Relaxed structures: P-43m Cu3VSe4(100) on F-43m BN(100)

2 cells of Cu3VSe4(100) on 10 of BN(100), with [011] along [02-1]; the film is strained by +2.9% and +2.9% in the plane and −1.5% along its normal. The learned potential PET-MAD placed the film on the substrate, for up to three pairs of terminations. DFT then relaxed up to 6 Å on each side of the interface, with the rest of the substrate held and the rest of the film rigid, and the same atoms of each slab alone.

The interface (80 B, 24 Cu, 80 N, 32 Se and 8 V atoms), relaxed in r2SCAN+rVV10:
224
Lattice="-2.5531 7.6592 0 -7.6592 -2.5531 0 0 0 50.4" pbc="T T F"
B -5.109 0.002 7.199
B -0.003 0.002 7.199
B -7.662 2.555 7.199
B -2.556 2.555 7.199
B -5.109 5.108 7.199
N -7.661 -1.284 7.583
N -5.107 -1.267 7.58
N -7.66 1.286 7.58
N -5.107 1.27 7.583
N -2.554 1.286 7.58
N -7.661 3.823 7.583
N -5.107 3.839 7.58
N -2.554 3.823 7.583
N -5.107 6.376 7.583
N -2.554 6.392 7.58
B -6.383 -1.276 8.487
B -3.828 -1.276 8.488
B -6.382 1.277 8.488
B -3.83 1.277 8.487
B -1.276 1.277 8.488
B -8.935 3.831 8.488
B -6.383 3.83 8.487
B -3.828 3.83 8.488
B -1.277 3.83 8.487
B -3.83 6.383 8.487
N -6.395 0 9.394
N -3.817 0 9.395
N -1.289 0 9.394
N -8.948 2.553 9.394
N -6.37 2.553 9.395
N -3.842 2.553 9.394
N -1.264 2.553 9.395
N -8.923 5.106 9.395
N -6.395 5.106 9.394
N -3.817 5.106 9.395
B -7.658 0.001 10.302
B -5.106 0 10.301
B -2.552 0.001 10.302
B 0 0 10.301
B -7.659 2.553 10.301
B -5.105 2.554 10.302
B -2.553 2.553 10.301
B -7.658 5.107 10.302
B -5.106 5.106 10.301
B -2.552 5.107 10.302
N -7.659 -1.276 11.191
N -5.106 -1.276 11.191
N -7.659 1.276 11.191
N -5.106 1.277 11.191
N -2.553 1.276 11.191
N -7.659 3.83 11.191
N -5.106 3.83 11.191
N -2.553 3.83 11.191
N -5.106 6.383 11.191
N -2.553 6.383 11.191
B -6.383 -1.276 12.094
B -3.83 -1.276 12.094
B -6.383 1.276 12.094
B -3.83 1.276 12.094
B -1.276 1.277 12.094
B -8.936 3.83 12.094
B -6.383 3.83 12.094
B -3.83 3.83 12.094
B -1.276 3.83 12.094
B -3.83 6.383 12.094
N -6.383 0 12.996
N -3.83 0 12.996
N -1.276 0 12.996
N -8.936 2.553 12.996
N -6.383 2.553 12.996
N -3.83 2.553 12.996
N -1.276 2.553 12.996
N -8.936 5.106 12.996
N -6.383 5.106 12.996
N -3.83 5.106 12.996
B -7.659 0 13.899
B -5.106 0 13.899
B -2.553 0 13.899
B 0 0 13.899
B -7.659 2.553 13.899
B -5.106 2.553 13.899
B -2.553 2.553 13.899
B -7.659 5.106 13.899
B -5.106 5.106 13.899
B -2.553 5.106 13.899
N -7.659 -1.276 14.802
N -5.106 -1.276 14.802
N -7.659 1.276 14.802
N -5.106 1.277 14.802
N -2.553 1.276 14.802
N -7.659 3.83 14.802
N -5.106 3.83 14.802
N -2.553 3.83 14.802
N -5.106 6.383 14.802
N -2.553 6.383 14.802
B -6.383 -1.276 15.704
B -3.83 -1.276 15.704
B -6.383 1.276 15.704
B -3.83 1.276 15.704
B -1.276 1.277 15.704
B -8.936 3.83 15.704
B -6.383 3.83 15.704
B -3.83 3.83 15.704
B -1.276 3.83 15.704
B -3.83 6.383 15.704
N -6.383 0 16.607
N -3.83 0 16.607
N -1.276 0 16.607
N -8.936 2.553 16.607
N -6.383 2.553 16.607
N -3.83 2.553 16.607
N -1.276 2.553 16.607
N -8.936 5.106 16.607
N -6.383 5.106 16.607
N -3.83 5.106 16.607
B -7.658 0 17.511
B -5.107 -0.002 17.507
B -2.554 -0.002 17.506
B -7.66 2.555 17.509
B -5.104 2.559 17.508
B -2.555 2.562 17.508
B -7.662 5.098 17.508
B -5.104 5.101 17.502
B -2.551 5.107 17.511
B -2.551 7.653 17.507
N -7.652 -1.291 18.412
N -5.106 -1.262 18.413
N -7.655 1.288 18.42
N -5.106 1.259 18.418
N -2.559 1.289 18.412
N -7.66 3.812 18.406
N -5.104 3.841 18.402
N -2.552 3.823 18.41
N -5.107 6.371 18.404
N -2.548 6.394 18.408
B -6.383 -1.314 19.325
B -6.386 1.309 19.323
B -3.829 1.303 19.324
B -1.275 1.278 19.302
B -8.928 3.822 19.345
B -6.386 3.836 19.308
B -3.822 3.856 19.329
B -1.295 3.859 19.337
B -6.371 6.341 19.306
B -3.821 6.361 19.315
N -1.288 0.008 20.2
N -1.265 2.549 20.192
N -8.98 2.551 20.247
N -6.364 2.564 20.224
N -3.846 2.563 20.232
N -8.896 5.099 20.231
N -6.4 5.09 20.177
N -3.805 5.111 20.214
N -6.409 -0.006 20.265
N -3.806 -0.007 20.259
B -7.696 -0.003 20.654
B -2.524 -0.011 20.651
B -5.106 2.567 20.665
B -7.634 5.148 20.743
B -2.568 5.195 20.788
Cu -5.101 -0.204 21.829
Se -2.942 6.338 22.981
Se -7.054 5.476 23.108
Se -5.619 1.528 23.335
Se -1.827 2.809 23.283
Cu -4.948 5.951 24.308
Cu -8.897 4.668 24.442
V -5.026 -0.39 24.533
V -2.423 4.637 24.505
Cu -7.574 0.845 24.598
Cu -3.674 2.118 24.631
Se -3.124 0.095 25.803
Se -8.274 2.786 25.844
Se -4.307 4.125 25.813
Se -6.836 -1.064 25.852
Cu -4.975 -0.446 27.236
Cu -2.453 4.684 27.232
Se -5.598 1.412 28.633
Se -1.809 2.832 28.631
Se -6.915 5.385 28.631
Se -3.045 6.518 28.633
V -4.979 -0.431 29.955
Cu -7.535 0.845 29.959
Cu -3.702 2.12 29.951
Cu -8.808 4.673 29.951
V -2.426 4.675 29.955
Cu -4.982 5.951 29.959
Se -6.822 -1.049 31.279
Se -3.137 0.186 31.28
Se -8.243 2.739 31.28
Se -4.269 4.058 31.279
Cu -4.98 -0.431 32.687
Cu -2.427 4.676 32.687
Se -5.598 1.412 34.095
Se -1.809 2.832 34.093
Se -6.915 5.385 34.093
Se -3.045 6.518 34.095
V -4.979 -0.431 35.417
Cu -7.535 0.845 35.421
Cu -3.702 2.12 35.413
Cu -8.808 4.673 35.413
V -2.426 4.675 35.417
Cu -4.982 5.951 35.421
Se -6.822 -1.049 36.741
Se -3.137 0.186 36.743
Se -8.243 2.739 36.743
Se -4.269 4.058 36.741
Cu -4.98 -0.431 38.149
Cu -2.427 4.676 38.149
Se -1.82 2.832 39.55
Se -5.598 1.404 39.574
Se -6.925 5.388 39.573
Se -3.046 6.513 39.552
V -2.433 4.672 40.837
V -4.986 -0.434 40.93
Cu -7.541 0.8 40.891
Cu -3.683 2.081 40.891
Cu -8.841 4.71 40.89
Cu -4.986 5.995 40.892
Se -6.789 -1.033 42.236
Se -3.185 0.166 42.239
Se -8.212 2.746 42.203
Se -4.314 4.047 42.2
Cu -2.438 4.682 43.348

The strained slab of P-43m Cu3VSe4(100) alone (24 Cu, 32 Se and 8 V atoms), relaxed in r2SCAN+rVV10:
64
Lattice="-2.5531 7.6592 0 -7.6592 -2.5531 0 0 0 34.56" pbc="T T F"
Cu -4.776 -0.419 6.633
Se -1.62 2.892 7.734
Se -2.818 6.485 7.734
Se -5.399 1.462 7.779
Se -6.699 5.361 7.778
V -2.22 4.688 9.049
V -4.773 -0.418 9.133
Cu -7.363 0.83 9.088
Cu -3.447 2.133 9.087
Cu -8.649 4.688 9.087
Cu -4.736 5.995 9.088
Se -6.615 -1.033 10.426
Se -2.932 0.195 10.428
Se -8.038 2.749 10.405
Se -4.063 4.073 10.402
Cu -4.776 -0.419 11.831
Cu -2.223 4.688 11.808
Se -5.398 1.422 13.224
Se -1.609 2.842 13.222
Se -6.715 5.395 13.222
Se -2.845 6.528 13.224
V -4.779 -0.421 14.546
Cu -3.501 2.13 14.542
Cu -8.608 4.683 14.542
V -2.226 4.685 14.546
Cu -7.335 0.855 14.55
Cu -4.782 5.962 14.55
Se -6.621 -1.039 15.87
Se -2.936 0.196 15.872
Se -8.043 2.749 15.872
Se -4.068 4.068 15.87
Cu -4.78 -0.42 17.278
Cu -2.227 4.686 17.278
Se -5.398 1.422 18.686
Se -1.609 2.842 18.684
Se -6.715 5.395 18.684
Se -2.845 6.528 18.686
V -4.779 -0.421 20.009
Cu -7.335 0.855 20.012
Cu -3.501 2.13 20.004
Cu -8.608 4.683 20.004
V -2.226 4.685 20.009
Cu -4.782 5.962 20.012
Se -6.621 -1.039 21.332
Se -2.936 0.196 21.334
Se -8.043 2.749 21.334
Se -4.068 4.068 21.332
Cu -4.78 -0.42 22.74
Cu -2.227 4.686 22.74
Se -1.62 2.842 24.141
Se -2.846 6.523 24.143
Se -5.398 1.414 24.166
Se -6.725 5.399 24.164
V -2.233 4.682 25.428
V -4.785 -0.424 25.521
Cu -7.341 0.81 25.482
Cu -3.483 2.091 25.482
Cu -8.641 4.721 25.481
Cu -4.786 6.005 25.483
Se -6.589 -1.023 26.827
Se -2.985 0.176 26.831
Se -8.012 2.756 26.795
Se -4.114 4.057 26.792
Cu -2.238 4.692 27.94
